Relaxed crystal structures

MnO(SeO4) (C2/c), relaxed in r2SCAN+U+rVV10:
{"group": "C2/c", "cell": {"a": 6.359, "b": 8.324, "c": 6.795, "beta": 113.45}, "sites": [["Mn", "4a", 0, 0, 0], ["Se", "4e", 0, 0.3167, 0.25], ["O", "4e", 0, 0.9328, 0.25], ["O", "8f", 0.123, 0.2082, 0.1217], ["O", "8f", 0.1884, 0.4318, 0.4355]]}

MnO(SO4) (C2/c), relaxed in r2SCAN+U+rVV10:
{"group": "C2/c", "cell": {"a": 6.407, "b": 7.834, "c": 6.698, "beta": 114.93}, "sites": [["Mn", "4a", 0, 0, 0], ["S", "4e", 0, 0.3282, 0.25], ["O", "4e", 0, 0.9234, 0.25], ["O", "8f", 0.103, 0.2226, 0.1315], ["O", "8f", 0.179, 0.4386, 0.4107]]}

MnSeO4 (R-3), relaxed in r2SCAN+U+rVV10:
{"group": "R-3", "cell": {"a": 5.128, "c": 20.906}, "sites": [["Mn", "6c", 0, 0, 0.3291], ["Se", "6c", 0, 0, 0.0894], ["O", "6c", 0, 0, 0.1652], ["O", "18f", 0.297, -0.0106, 0.0575]]}

Mn(SeO3)(SeO4) (P-3), relaxed in r2SCAN+U+rVV10:
{"group": "P-3", "cell": {"a": 4.827, "c": 12.665}, "sites": [["Mn", "2c", 0, 0, 0.2303], ["Se", "2d", "2/3", "1/3", 0.0892], ["Se", "2d", "1/3", "2/3", 0.3662], ["O", "2d", "1/3", "2/3", 0.4911], ["O", "6g", 0.3063, 0.3303, 0.3172], ["O", "6g", 0.3279, 0.0256, 0.1419]]}

MnMoO4 (R-3), relaxed in r2SCAN+U+rVV10:
{"group": "R-3", "cell": {"a": 5.263, "c": 21.331}, "sites": [["Mn", "6c", 0, 0, 0.3305], ["Mo", "6c", 0, 0, 0.0871], ["O", "6c", 0, 0, 0.1665], ["O", "18f", 0.316, -0.008, 0.0558]]}

Mn(SeO3)(SeO4) (C2/c), relaxed in r2SCAN+U+rVV10:
{"group": "C2/c", "cell": {"a": 8.987, "b": 5.614, "c": 13.956, "beta": 121.5}, "sites": [["Mn", "4a", 0, 0, 0], ["Se", "8f", 0.4667, 0.9885, 0.1234], ["O", "8f", 0.2583, 0.0052, 0.0375], ["O", "8f", 1.05, 0.2232, 0.148], ["O", "8f", 0.0743, 0.681, 0.0956], ["O", "4e", 0, 0.6156, 0.25]]}

Mn(TeO4)(TeO3) (P-3), relaxed in r2SCAN+U+rVV10:
{"group": "P-3", "cell": {"a": 5.002, "c": 13.017}, "sites": [["Mn", "2c", 0, 0, 0.2363], ["Te", "2d", "2/3", "1/3", 0.093], ["Te", "2d", "1/3", "2/3", 0.375], ["O", "2d", "1/3", "2/3", 0.5115], ["O", "6g", 0.3011, 0.3101, 0.3206], ["O", "6g", 0.3113, 0.0101, 0.1515]]}

Mn2O3(SeO4) (P-3), relaxed in r2SCAN+U+rVV10:
{"group": "P-3", "cell": {"a": 4.955, "c": 11.401}, "sites": [["Mn", "2c", 0, 0, 0.1845], ["Mn", "2d", "2/3", "1/3", 0.1851], ["Se", "2d", "1/3", "2/3", 0.3503], ["O", "2d", "1/3", "2/3", 0.4889], ["O", "6g", 0.6525, 0.6685, 0.2958], ["O", "6g", 0.9499, 0.6662, 0.1091]]}
